Relaxed structures from a DFT study of an O vacancy in a stack of amorphous ZrO2 between TiN(001) electrodes

They can include metastable forms and reference structures, such as a clean host or a free molecule. Learned potentials proposed many of the starting structures, and made any amorphous part.

A periodic cell (N65O103Ti65Zr52), relaxed in r2SCAN:
285
Lattice="10.79 0 0 0 10.79 0 -0.0182 1.309 27.4217" pbc="T T T"
N 3.308 1.696 0.02
Ti 9.593 2.953 0.026
Ti 2.824 3.764 0.044
Ti 7.019 4.645 0.022
N 5.786 0.038 0.087
Ti 7.815 0.401 0.074
Ti 1.309 1.277 0.075
Ti 5.307 2.068 0.053
N 0.815 3.344 0.06
Ti 0.426 5.404 0.062
N 2.46 5.833 0.097
Ti 4.523 6.276 0.071
N 6.615 6.662 0.067
Ti 8.674 7.052 0.058
Ti 2.062 7.931 0.088
Ti 6.161 8.723 0.106
Ti 10.418 9.56 0.071
N 1.641 9.994 0.123
Ti 3.717 10.442 0.061
N 7.865 0.444 2.135
Ti 9.947 0.861 2.07
N 5.369 2.112 2.129
Ti 7.441 2.511 2.069
N 9.521 2.932 2.105
N 2.88 3.766 2.125
Ti 4.957 4.194 2.086
N 7.032 4.591 2.091
Ti 9.095 4.994 2.08
N 0.387 5.422 2.134
N 4.538 6.26 2.142
N 8.694 7.078 2.121
Ti 10.782 7.506 2.142
Ti 4.119 8.337 2.138
Ti 8.27 9.163 2.096
N 10.353 9.574 2.142
N 1.228 1.279 2.154
Ti 3.303 1.692 2.15
Ti 0.805 3.346 2.165
Ti 2.467 5.835 2.175
Ti 6.615 6.657 2.16
N 2.051 7.918 2.165
N 6.199 8.747 2.159
Ti 1.63 9.997 2.193
N 3.714 10.415 2.162
Ti 5.794 10.837 2.167
Ti 7.878 0.45 4.244
Ti 5.377 2.117 4.25
N 7.448 2.522 4.212
Ti 9.515 2.933 4.241
N 4.956 4.185 4.229
Ti 7.033 4.591 4.212
N 9.104 5.011 4.236
Ti 0.374 5.42 4.236
Ti 4.54 6.262 4.248
N 6.616 6.673 4.239
Ti 8.698 7.084 4.232
N 8.281 9.163 4.243
N 9.937 0.863 4.258
Ti 1.209 1.284 4.259
N 3.296 1.697 4.269
N 0.8 3.356 4.268
Ti 2.887 3.767 4.259
N 2.463 5.847 4.256
N 10.764 7.504 4.251
Ti 2.058 7.922 4.262
N 4.127 8.339 4.271
Ti 6.201 8.755 4.256
Ti 10.341 9.586 4.26
N 1.637 9.994 4.279
Ti 3.716 10.413 4.287
N 5.792 10.825 4.269
Ti 7.451 2.524 6.339
N 7.031 4.6 6.324
Ti 2.449 5.864 6.339
Ti 6.625 6.686 6.317
N 7.869 0.447 6.372
Ti 9.944 0.865 6.447
N 1.216 1.285 6.361
Ti 3.287 1.689 6.407
N 5.377 2.113 6.357
N 9.519 2.944 6.363
Ti 0.8 3.372 6.374
N 2.875 3.787 6.351
Ti 4.958 4.193 6.38
Ti 9.096 5.022 6.384
N 0.381 5.434 6.376
N 4.54 6.274 6.353
N 8.693 7.092 6.353
Ti 10.763 7.513 6.35
N 2.053 7.929 6.405
Ti 4.14 8.344 6.401
N 6.205 8.757 6.381
Ti 8.274 9.149 6.371
N 10.353 9.579 6.386
Ti 1.636 9.997 6.378
N 3.716 10.407 6.378
Ti 5.798 10.833 6.375
Ti 7.867 0.429 8.433
Ti 1.147 1.281 8.419
N 3.292 1.685 8.447
Ti 5.468 2.104 8.404
N 7.447 2.518 8.44
Ti 9.46 2.956 8.446
Ti 2.846 3.881 8.389
Ti 7.03 4.621 8.405
Ti 4.54 6.346 8.431
N 6.62 6.692 8.393
Ti 8.667 7.108 8.431
Ti 3.723 10.32 8.422
N 0.809 3.396 8.531
N 4.944 4.205 8.5
Ti 0.375 5.489 8.459
N 2.454 5.869 8.453
N 10.772 7.501 8.485
Ti 2.044 7.902 8.523
Ti 6.243 8.742 8.463
N 8.283 9.145 8.507
Ti 10.373 9.513 8.455
N 1.632 10.006 8.507
N 9.913 0.854 8.625
N 9.092 5.034 8.554
N 4.147 8.345 8.579
N 5.813 10.846 8.567
O 2.952 3.658 10.445
O 6.96 4.549 10.407
Zr 3.162 1.536 10.534
O 9.613 3.003 10.514
O 4.577 6.349 10.512
O 8.636 7.019 10.491
O 1.111 1.566 10.611
O 5.217 2.135 10.613
O 2.216 7.967 10.61
O 6.246 8.857 10.606
O 10.167 9.509 10.645
O 3.967 10.404 10.639
Zr 4.972 4.396 10.707
O 7.935 10.962 10.727
Zr 9.953 0.88 10.872
Zr 8.859 5.052 10.91
Zr 0.887 3.732 11.002
Zr 4.217 8.264 11.239
Zr 5.974 11.066 11.213
Zr 8.214 8.735 11.396
Zr 0.833 8.665 11.899
O 10.271 4.508 12.497
O 3.253 1.612 12.644
O 1.998 4.152 12.748
O 10.151 7.653 12.708
O 0.622 10.552 12.656
O 9.59 1.656 12.76
O 5.148 4.346 12.797
O 7.805 4.79 12.828
O 5.608 9.918 12.82
O 2.774 8.977 12.935
O 4.73 7.256 12.961
O 7.504 7.522 12.997
O 6.334 1.538 13.144
O 8.503 9.876 13.293
Zr 4.72 2.558 13.721
Zr 8.767 3.262 13.705
Zr 6.281 6.007 13.668
Zr 2.413 10.92 13.784
Zr 0.866 4.925 14.055
Zr 9.938 11.102 14.329
O 1.747 6.725 14.493
Zr 9.005 7.84 14.453
Zr 6.621 10.487 14.478
Zr 3.55 7.762 14.627
O 1.072 1.205 14.782
O 4.126 0.754 14.855
O 8.204 1.327 14.971
O 10.398 3.46 14.991
O 10.543 9.252 15.008
O 4.857 6.133 15.142
O 7.75 3.821 15.35
O 10.063 6.136 15.304
O 7.479 6.549 15.429
O 4.748 3.388 15.518
O 5.153 8.989 15.457
O 2.469 9.587 15.495
O 7.779 9.109 15.616
O 1.916 4.497 16.001
O 6.174 11.34 16.425
Zr 3.954 4.917 16.518
O 10.199 11.428 16.504
Zr 0.453 2.424 16.634
O 3.064 7.072 16.646
Zr 4.03 10.514 16.63
Zr 7.387 2.234 16.725
Zr 8.693 5.157 16.712
Zr 1.025 6.453 16.72
Zr 0.669 9.866 16.788
Zr 6.629 8.05 16.95
O 1.986 1.039 17.347
O 10.617 7.969 17.261
O 9.303 2.923 17.511
O 6.957 4.175 17.646
O 10.477 5.305 17.821
O 5.248 6.516 17.944
O 8.033 6.686 17.956
O 5.096 9.155 17.997
O 2.368 9.311 18.081
O 4.374 0.871 18.236
O 4.039 3.913 18.224
O 7.629 9.181 18.403
O 1.082 3.155 18.454
O 7.573 1.392 18.624
O 1.948 6.349 18.662
Zr 3.632 7.692 18.734
O 10.624 9.846 18.74
Zr 3.003 2.33 18.831
Zr 9.309 8.189 18.982
Zr 6.121 10.802 19.064
Zr 6.354 5.283 19.243
Zr 9.131 2.396 19.703
Zr 0.786 5.058 19.723
Zr 1.555 10.116 19.804
O 7.876 3.995 20.155
O 9.99 6.482 20.294
O 5.207 1.585 20.387
O 3.554 9.352 20.409
O 2.461 1.047 20.471
O 10.619 1.023 20.531
O 2.359 3.616 20.487
O 3.99 6.69 20.478
O 5.326 4.3 20.64
O 7.248 6.569 20.61
O 6.145 9.909 20.814
O 10.335 3.756 20.878
O 9.114 9.01 20.892
O 1.254 8.627 20.992
O 8.072 1.575 21.263
O 1.635 5.968 21.483
Zr 3.57 4.851 21.602
Zr 8.704 5.256 21.631
Zr 1.205 2.291 21.848
Zr 6.255 2.751 21.794
Zr 4.213 11.155 21.776
Zr 6.987 8.338 21.89
Zr 3.199 7.964 22.043
Zr 9.359 10.868 22.013
Zr 10.554 7.682 22.117
O 5.325 7.841 22.596
O 5.561 1.263 22.921
O 2.772 1.498 22.887
O 7.576 4.006 22.949
O 8.376 7.021 22.859
O 4.57 3.699 22.953
O 10.565 9.615 23.048
O 10.432 1.669 23.084
O 1.891 3.848 23.068
O 10.306 5.615 23.109
O 3.609 9.682 23.11
O 7.84 9.985 23.099
O 3.525 6.153 23.239
O 1.505 7.722 23.393
Zr 1.511 5.699 23.907
Zr 3.329 2.746 24.538
Zr 9.134 6.407 24.763
Zr 0.229 8.838 24.91
Zr 4.807 5.784 24.998
Zr 10.257 2.128 25.127
Zr 7.312 3.644 25.106
Zr 4.054 9.735 25.127
Zr 7.991 10.342 25.14
O 8.016 1.688 25.193
O 6.958 5.765 25.195
O 9.39 4.139 25.278
O 2.901 4.9 25.339
O 1.372 2.567 25.391
O 5.259 3.535 25.372
O 0.354 6.662 25.439
O 4.462 7.653 25.433
O 8.862 8.42 25.369
O 6.086 10.006 25.447
O 10.191 10.839 25.407
O 3.744 11.757 25.431
O 2.1 9.306 25.523
N 9.955 2.159 27.346
N 7.412 3.8 27.315
N 4.915 5.527 27.296
N 9.079 6.302 27.304
N -0.012 8.805 27.388
N 4.093 9.662 27.417
N 8.235 10.445 27.388

A periodic cell (N65O103Ti65Zr52, net moment 0.9 μB), relaxed in r2SCAN:
285
Lattice="10.79 0 0 0 10.79 0 -0.0182 1.309 27.4217" pbc="T T T"
N 3.298 1.69 0.026
Ti 9.58 2.944 0.029
Ti 2.826 3.762 0.042
Ti 6.992 4.63 0.027
Ti 4.517 6.243 0.046
Ti 3.71 10.438 0.049
N 5.779 0.028 0.09
Ti 7.806 0.389 0.08
Ti 1.303 1.275 0.077
Ti 5.294 2.07 0.065
N 0.805 3.342 0.053
Ti 0.418 5.398 0.065
N 2.45 5.826 0.091
N 6.604 6.649 0.065
Ti 8.662 7.052 0.064
Ti 2.06 7.928 0.105
Ti 6.158 8.711 0.108
Ti 10.405 9.565 0.082
N 1.636 9.993 0.127
N 7.856 0.434 2.138
Ti 9.939 0.856 2.074
N 5.359 2.102 2.137
Ti 7.432 2.501 2.077
N 9.511 2.923 2.106
N 2.87 3.756 2.128
Ti 4.944 4.182 2.107
N 7.019 4.58 2.094
Ti 9.085 4.983 2.078
N 0.378 5.414 2.134
N 4.528 6.246 2.138
N 8.684 7.068 2.122
Ti 10.773 7.495 2.137
Ti 4.11 8.326 2.14
Ti 8.261 9.154 2.1
N 10.345 9.567 2.148
N 1.219 1.272 2.158
Ti 3.292 1.681 2.156
Ti 0.794 3.342 2.162
Ti 2.459 5.826 2.174
Ti 6.603 6.644 2.159
N 2.043 7.909 2.169
N 6.191 8.735 2.159
Ti 1.625 9.99 2.194
N 3.705 10.404 2.162
Ti 5.78 10.826 2.171
Ti 7.868 0.437 4.249
N 7.437 2.509 4.217
Ti 9.505 2.921 4.242
N 4.945 4.172 4.239
Ti 7.023 4.579 4.215
N 9.093 4.998 4.234
Ti 0.364 5.409 4.238
N 6.605 6.66 4.243
Ti 8.688 7.071 4.231
N 8.271 9.149 4.247
N 9.926 0.851 4.258
Ti 1.198 1.272 4.269
N 3.286 1.684 4.274
Ti 5.365 2.102 4.257
N 0.789 3.343 4.269
Ti 2.875 3.755 4.264
N 2.454 5.835 4.259
Ti 4.53 6.248 4.256
N 10.754 7.492 4.252
Ti 2.046 7.908 4.257
N 4.117 8.324 4.269
Ti 6.193 8.741 4.252
Ti 10.332 9.572 4.264
N 1.627 9.982 4.283
Ti 3.705 10.399 4.293
N 5.781 10.81 4.269
Ti 7.439 2.506 6.342
N 7.018 4.583 6.333
Ti 2.44 5.849 6.348
Ti 6.614 6.67 6.324
N 7.858 0.43 6.381
Ti 9.93 0.847 6.439
N 1.204 1.269 6.367
Ti 3.274 1.672 6.412
N 5.364 2.096 6.372
N 9.507 2.927 6.37
Ti 0.789 3.358 6.38
N 2.865 3.77 6.359
Ti 4.947 4.177 6.379
Ti 9.082 5.005 6.38
N 0.371 5.419 6.371
N 4.53 6.256 6.365
N 8.683 7.075 6.357
Ti 10.752 7.5 6.354
N 2.044 7.912 6.409
Ti 4.13 8.326 6.392
N 6.195 8.739 6.385
Ti 8.264 9.133 6.374
N 10.341 9.565 6.391
Ti 1.624 9.978 6.384
N 3.706 10.391 6.385
Ti 5.791 10.814 6.374
Ti 1.131 1.273 8.421
Ti 5.446 2.074 8.428
N 7.431 2.496 8.44
Ti 2.858 3.852 8.397
Ti 7.015 4.593 8.423
Ti 0.353 5.478 8.446
N 6.609 6.671 8.395
Ti 8.65 7.08 8.444
Ti 3.719 10.301 8.428
Ti 7.857 0.413 8.46
N 3.273 1.655 8.469
Ti 9.446 2.932 8.465
N 0.804 3.387 8.516
N 4.935 4.187 8.52
N 9.076 5.01 8.544
N 2.446 5.848 8.465
Ti 4.532 6.33 8.451
N 10.763 7.485 8.488
Ti 6.23 8.732 8.479
N 8.269 9.122 8.503
Ti 10.361 9.495 8.465
N 1.62 9.991 8.506
N 5.799 10.819 8.538
N 9.906 0.835 8.634
Ti 2.044 7.883 8.551
N 4.142 8.325 8.552
O 2.979 3.598 10.45
O 6.937 4.523 10.413
O 9.586 2.981 10.5
O 4.596 6.336 10.525
O 8.622 6.963 10.482
Zr 3.137 1.499 10.593
O 1.088 1.588 10.59
O 5.195 2.1 10.593
O 2.25 7.992 10.588
O 6.243 8.832 10.614
O 10.138 9.477 10.62
O 3.974 10.387 10.65
O 7.917 10.973 10.702
Zr 4.95 4.381 10.794
Zr 9.97 0.845 10.946
Zr 0.902 3.838 10.95
Zr 8.835 4.999 10.954
Zr 4.247 8.252 11.335
Zr 5.962 11.067 11.314
Zr 8.205 8.69 11.4
Zr 0.82 8.609 11.87
O 1.902 4.96 12.303
O 10.308 4.327 12.542
O 0.609 10.524 12.565
O 3.109 1.572 12.682
O 10.107 7.634 12.677
O 9.563 1.601 12.798
O 5.195 4.26 12.839
O 7.845 4.772 12.823
O 5.468 9.773 12.827
O 4.731 7.166 13.017
O 7.496 7.46 13.003
O 2.717 8.871 12.974
O 6.128 1.385 13.115
O 8.423 9.867 13.216
Zr 8.875 3.286 13.75
Zr 6.321 5.94 13.731
Zr 2.333 10.814 13.806
Zr 4.544 2.57 13.906
Zr 1.109 4.79 14.075
Zr 9.743 11.034 14.371
Zr 9.009 7.782 14.461
Zr 6.462 10.459 14.495
O 2.908 3.735 14.61
O 1.796 6.627 14.665
Zr 3.579 7.676 14.683
O 0.949 0.898 14.926
O 8.053 1.382 14.947
O 10.501 9.212 14.944
O 4.035 11.481 14.893
O 10.541 3.335 14.985
O 4.88 6.022 15.186
O 7.841 3.929 15.338
O 10.093 6.066 15.3
O 7.486 6.588 15.477
O 5.119 8.926 15.506
O 2.451 9.476 15.522
O 7.768 9.147 15.551
O 5.278 3.099 15.708
Zr 3.774 4.684 16.243
O 6.092 11.242 16.478
Zr 7.099 2.37 16.624
O 9.987 11.352 16.552
Zr 0.239 2.332 16.714
O 3.126 6.886 16.736
Zr 0.625 9.894 16.724
Zr 3.968 10.472 16.698
Zr 8.689 5.2 16.76
Zr 1.021 6.489 16.75
Zr 6.646 8.127 16.997
O 10.522 8.015 17.206
O 1.8 0.976 17.46
O 9.173 3.011 17.465
O 6.932 4.306 17.662
O 10.459 5.338 17.891
O 8.054 6.769 18.002
O 5.071 9.224 18.037
O 2.386 9.293 18.046
O 3.838 3.916 18.061
O 5.364 6.705 18.089
O 4.253 0.951 18.239
O 7.647 9.284 18.392
O 7.461 1.546 18.574
O 0.727 2.995 18.646
Zr 3.632 7.655 18.704
O 10.647 9.863 18.734
Zr 2.815 2.386 18.772
O 1.823 6.509 18.757
Zr 9.303 8.262 18.956
Zr 6.087 10.896 19.032
Zr 6.351 5.361 19.261
Zr 9.132 2.474 19.609
Zr 0.714 5.128 19.73
Zr 1.584 10.174 19.736
O 7.861 4.041 20.173
O 9.954 6.549 20.343
O 5.221 1.581 20.399
O 2.305 3.725 20.433
O 2.411 1.126 20.477
O 10.562 1.065 20.536
O 3.941 6.737 20.515
O 3.527 9.454 20.453
O 5.253 4.295 20.596
O 7.223 6.58 20.695
O 6.167 9.932 20.774
O 9.108 9.063 20.9
O 10.285 3.826 20.953
O 1.211 8.739 21.013
O 8.045 1.623 21.227
O 1.572 6.066 21.54
Zr 3.529 4.927 21.599
Zr 6.283 2.792 21.731
Zr 8.674 5.283 21.665
Zr 1.132 2.365 21.801
Zr 4.165 11.235 21.773
Zr 6.951 8.397 21.89
Zr 3.142 8.054 22.037
Zr 9.32 10.919 21.973
Zr 10.541 7.745 22.093
O 5.289 7.907 22.618
O 5.483 1.439 22.94
O 2.758 1.599 22.856
O 8.393 7.103 22.892
O 1.875 3.908 23.04
O 7.574 4.03 22.962
O 10.428 1.688 23.087
O 4.594 3.991 23.076
O 10.272 5.678 23.141
O 10.445 9.616 23.107
O 3.579 9.757 23.128
O 7.775 10.059 23.092
O 3.45 6.265 23.237
O 1.431 7.801 23.421
Zr 1.479 5.744 23.891
Zr 3.321 2.76 24.522
Zr 9.064 6.386 24.816
Zr 4.772 5.734 24.858
Zr 0.245 8.886 24.954
Zr 10.255 2.139 25.129
Zr 7.279 3.613 25.1
Zr 4.071 9.717 25.127
Zr 7.99 10.339 25.113
O 8.017 1.681 25.193
O 6.954 5.748 25.189
O 9.361 4.15 25.277
O 2.893 4.918 25.324
O 1.373 2.578 25.382
O 5.242 3.532 25.406
O 0.298 6.698 25.426
O 4.46 7.61 25.427
O 8.855 8.416 25.36
O 6.09 10.003 25.45
O 10.194 10.849 25.422
O 3.737 11.754 25.421
O 2.095 9.332 25.531
N 9.947 2.158 27.349
N 7.4 3.787 27.313
N 4.907 5.508 27.316
N 9.06 6.296 27.295
N -0.019 8.805 27.382
N 4.092 9.649 27.413
N 8.228 10.439 27.388

A periodic cell (N65O103Ti65Zr52, net moment 1.9 μB), relaxed in r2SCAN:
285
Lattice="10.79 0 0 0 10.79 0 -0.0182 1.309 27.4217" pbc="T T T"
N 3.257 1.706 0.024
Ti 9.549 2.961 0.038
Ti 6.953 4.655 0.035
N 5.74 0.044 0.093
Ti 7.773 0.4 0.085
Ti 1.262 1.294 0.084
Ti 5.252 2.077 0.074
N 0.766 3.36 0.057
Ti 2.781 3.779 0.053
Ti 0.379 5.414 0.08
N 2.41 5.844 0.093
Ti 4.477 6.27 0.055
N 6.566 6.669 0.069
Ti 8.62 7.07 0.069
Ti 2.021 7.944 0.113
Ti 6.12 8.73 0.112
Ti 10.368 9.586 0.086
N 1.598 10.011 0.126
Ti 3.669 10.453 0.058
N 7.819 0.447 2.145
Ti 9.901 0.869 2.074
N 5.32 2.115 2.143
Ti 7.394 2.515 2.075
N 9.474 2.937 2.114
N 2.833 3.77 2.131
Ti 4.908 4.197 2.103
N 6.981 4.595 2.101
Ti 9.046 4.998 2.083
N 0.34 5.428 2.14
N 4.491 6.261 2.142
N 8.646 7.083 2.126
Ti 10.736 7.512 2.138
Ti 4.072 8.341 2.137
Ti 8.225 9.168 2.101
N 1.181 1.286 2.16
Ti 3.256 1.694 2.155
Ti 0.757 3.355 2.166
Ti 2.422 5.841 2.178
Ti 6.566 6.659 2.164
N 2.006 7.924 2.173
N 6.154 8.75 2.163
N 10.308 9.582 2.152
Ti 1.586 10.004 2.197
N 3.668 10.419 2.164
Ti 5.746 10.84 2.174
N 7.402 2.519 4.221
Ti 9.469 2.931 4.247
N 4.911 4.183 4.24
Ti 6.988 4.589 4.22
N 9.057 5.009 4.238
Ti 0.328 5.419 4.239
N 6.57 6.67 4.245
Ti 8.652 7.083 4.235
N 8.236 9.16 4.25
Ti 7.833 0.448 4.256
N 9.891 0.862 4.262
Ti 1.161 1.284 4.267
N 3.251 1.695 4.275
Ti 5.331 2.114 4.258
N 0.754 3.354 4.272
Ti 2.84 3.765 4.265
N 2.418 5.845 4.261
Ti 4.495 6.259 4.256
N 10.719 7.503 4.254
Ti 2.012 7.919 4.26
N 4.082 8.335 4.269
Ti 6.158 8.752 4.258
Ti 10.296 9.585 4.267
N 1.591 9.993 4.283
Ti 3.669 10.41 4.292
N 5.746 10.821 4.272
Ti 7.404 2.514 6.349
N 6.986 4.59 6.338
Ti 2.406 5.854 6.346
Ti 6.581 6.674 6.324
N 7.824 0.438 6.383
N 1.17 1.278 6.365
Ti 3.241 1.678 6.412
N 5.331 2.103 6.371
N 9.473 2.936 6.372
Ti 0.756 3.366 6.384
N 2.832 3.777 6.357
Ti 4.915 4.184 6.386
Ti 9.049 5.013 6.381
N 0.338 5.427 6.372
N 4.497 6.262 6.363
N 8.649 7.082 6.356
Ti 10.718 7.508 6.355
N 2.01 7.92 6.405
Ti 4.098 8.332 6.394
N 6.162 8.746 6.384
Ti 8.23 9.14 6.38
N 10.307 9.572 6.392
Ti 1.589 9.988 6.382
N 3.672 10.397 6.381
Ti 5.756 10.823 6.374
Ti 9.897 0.856 6.451
Ti 1.1 1.276 8.421
Ti 5.418 2.075 8.425
Ti 2.825 3.86 8.391
Ti 6.991 4.602 8.431
Ti 0.316 5.484 8.446
Ti 4.502 6.332 8.445
N 6.577 6.675 8.396
Ti 8.619 7.08 8.439
Ti 3.685 10.3 8.422
Ti 7.818 0.42 8.457
N 3.242 1.658 8.459
N 7.399 2.504 8.451
Ti 9.41 2.946 8.462
N 0.771 3.393 8.524
N 4.907 4.188 8.522
N 9.047 5.014 8.55
N 2.416 5.85 8.461
N 10.731 7.49 8.489
Ti 2.014 7.886 8.532
Ti 6.195 8.734 8.47
N 8.237 9.124 8.522
Ti 10.331 9.498 8.462
N 1.587 9.995 8.506
N 5.764 10.821 8.543
N 9.87 0.843 8.633
N 4.112 8.325 8.554
O 2.948 3.584 10.444
O 6.918 4.547 10.448
O 9.555 3 10.516
O 4.559 6.323 10.521
O 8.596 6.949 10.468
Zr 3.101 1.486 10.568
O 1.057 1.586 10.597
O 5.166 2.087 10.59
O 2.23 7.977 10.565
O 6.208 8.837 10.612
O 10.11 9.482 10.628
O 3.929 10.368 10.657
O 7.876 10.978 10.711
Zr 4.921 4.363 10.759
Zr 9.929 0.86 10.894
Zr 0.883 3.835 10.922
Zr 8.811 4.997 10.996
Zr 4.218 8.222 11.315
Zr 8.18 8.688 11.344
Zr 5.916 11.049 11.298
Zr 0.807 8.578 11.844
O 1.921 4.987 12.265
O 10.343 4.331 12.562
O 10.124 7.542 12.623
O 0.665 10.469 12.577
O 3.136 1.539 12.672
O 9.633 1.584 12.802
O 5.16 4.218 12.82
O 5.423 9.754 12.836
O 7.854 4.644 12.924
O 7.5 7.399 12.945
O 4.759 7.123 13.005
O 2.739 8.763 12.955
O 6.086 1.348 13.123
O 8.421 9.816 13.195
Zr 6.308 5.88 13.684
Zr 9.036 3.245 13.808
Zr 2.424 10.712 13.755
Zr 4.527 2.536 13.866
Zr 1.153 4.817 14.025
Zr 9.826 10.977 14.342
Zr 9.015 7.739 14.377
Zr 6.521 10.398 14.451
O 2.889 3.715 14.675
O 1.85 6.61 14.712
Zr 3.65 7.601 14.681
O 1.074 0.812 14.89
O 8.065 1.321 14.895
O 10.53 9.121 14.863
O 3.985 11.499 14.947
O 10.771 3.275 15.007
O 4.889 5.875 15.154
O 10.164 6.045 15.238
O 7.515 6.508 15.426
O 8.159 3.777 15.538
O 5.146 8.857 15.519
O 7.814 9.085 15.526
O 2.501 9.362 15.498
O 5.368 3.089 15.678
Zr 3.801 4.578 16.334
O 6.126 11.175 16.398
O 10.072 11.292 16.413
Zr 7.079 2.285 16.52
Zr 0.752 2.189 16.649
Zr 8.788 5.347 16.723
Zr 0.63 9.806 16.666
Zr 3.93 10.448 16.706
Zr 1.092 6.507 16.767
O 3.23 6.705 16.782
Zr 6.677 8.176 17.008
O 10.554 7.951 17.218
O 2.454 3.185 17.474
O 1.835 11.367 17.452
O 7.427 4.197 17.817
O 10.565 5.278 17.863
O 8.141 6.885 17.948
O 4.375 1.039 18.145
O 10.236 2.627 18.081
O 4.735 4.167 18.119
O 5.516 6.765 18.142
O 2.447 9.106 18.053
O 5.096 9.26 18.051
O 7.668 9.381 18.38
O 7.51 1.574 18.469
Zr 3.71 7.601 18.714
O 10.673 9.861 18.709
O 1.875 6.494 18.765
Zr 9.32 8.352 18.962
Zr 6.149 10.877 19.009
Zr 3.684 2.715 19.1
Zr 6.317 5.189 19.192
Zr 1.669 10.261 19.606
Zr 9.053 2.448 19.678
Zr 0.66 5.314 19.822
O 5.189 1.627 20.344
O 2.221 3.833 20.31
O 9.88 6.619 20.334
O 2.466 1.238 20.387
O 7.674 3.957 20.359
O 3.531 9.533 20.47
O 10.551 1.116 20.551
O 5.025 4.136 20.564
O 3.902 6.744 20.556
O 7.101 6.491 20.714
O 6.176 9.953 20.742
O 10.254 3.861 20.856
O 9.074 9.101 20.908
O 1.185 8.864 20.997
O 7.963 1.552 21.295
O 1.502 6.192 21.539
Zr 1.107 2.389 21.734
Zr 3.448 4.97 21.668
Zr 8.571 5.321 21.69
Zr 6.255 2.829 21.823
Zr 4.088 11.237 21.774
Zr 6.904 8.41 21.889
Zr 3.069 8.114 22.036
Zr 9.307 10.935 22.005
Zr 10.519 7.811 22.091
O 5.218 8.011 22.599
O 2.72 1.658 22.821
O 5.446 1.408 22.914
O 8.323 7.118 22.892
O 1.856 3.991 22.964
O 7.523 4.054 23.015
O 10.429 1.741 23.072
O 4.578 4.037 23.093
O 10.226 5.712 23.135
O 10.414 9.644 23.135
O 3.482 9.816 23.137
O 7.748 10.043 23.098
O 3.399 6.318 23.257
O 1.387 7.839 23.44
Zr 1.424 5.79 23.924
Zr 3.274 2.781 24.548
Zr 9.016 6.405 24.828
Zr 4.732 5.749 24.913
Zr 0.2 8.909 24.983
Zr 10.215 2.162 25.127
Zr 4.029 9.734 25.141
Zr 7.947 10.356 25.122
O 7.981 1.697 25.182
Zr 7.245 3.634 25.17
O 6.912 5.773 25.205
O 9.332 4.174 25.284
O 2.836 4.93 25.322
O 1.336 2.615 25.363
O 5.195 3.533 25.414
O 0.252 6.717 25.434
O 4.426 7.636 25.426
O 8.81 8.431 25.367
O 6.046 10.028 25.446
O 10.156 10.874 25.421
O 3.693 11.782 25.41
O 2.055 9.35 25.538
N 9.908 2.177 27.348
N 7.362 3.807 27.335
N 4.865 5.527 27.304
N 9.02 6.313 27.298
N 10.731 8.823 27.384
N 4.052 9.669 27.411
N 8.191 10.455 27.391
